Relaxed surfaces of Ta4Cu2O11 (C2)

Miller indices refer to the conventional cell with roughly a = 10.8 Å, b = 6.2 Å, c = 12.4 Å, beta = 90.5°. A slab's termination, or an adsorbate's site, needn't be the most stable one. Unless it was free, the lattice is the bulk crystal's, which may come from another functional.

A (001) slab (4 Cu, 22 O and 8 Ta atoms), relaxed in r2SCAN+U with the first 14 atoms held:
34
Lattice="6.2057 0 0 3.0602 5.3986 0 0 0 27.3606" pbc="T T F"
O 3.256 1.951 11.394
Ta 2.433 0.137 11.711
O 0.951 1.502 11.742
Ta 5.257 2.062 11.746
O 3.976 4.261 11.746
O 4.808 0.134 11.751
Ta 2.12 3.57 11.782
O 6.341 3.749 12.099
O 4.819 2.144 13.643
O 2.604 0.464 13.696
O 2.322 3.242 13.714
Cu 5.034 4.483 14.822
Ta 3.357 1.902 14.867
Cu 7.754 4.459 14.934
O 6.998 2.539 7.475
Cu 1.237 0.755 7.569
O 4.736 4.343 7.697
Ta 6.163 3.575 8.721
Cu 3.164 4.03 8.692
O 5.323 2.349 9.836
O 7.923 3.642 9.836
O 5.814 5.226 9.917
O 3.971 0.511 16.064
O 4.358 3.314 16.119
O 1.698 2.2 16.155
Ta 1.396 2.187 17.919
Ta 4.434 3.63 17.923
O 5.695 1.616 18.041
O 2.567 4.243 17.964
O 1.819 0.211 18.22
O 6.424 3.785 18.286
Ta 4.23 0.237 18.438
O 3.326 2.117 18.624
O 4.42 0.119 20.141
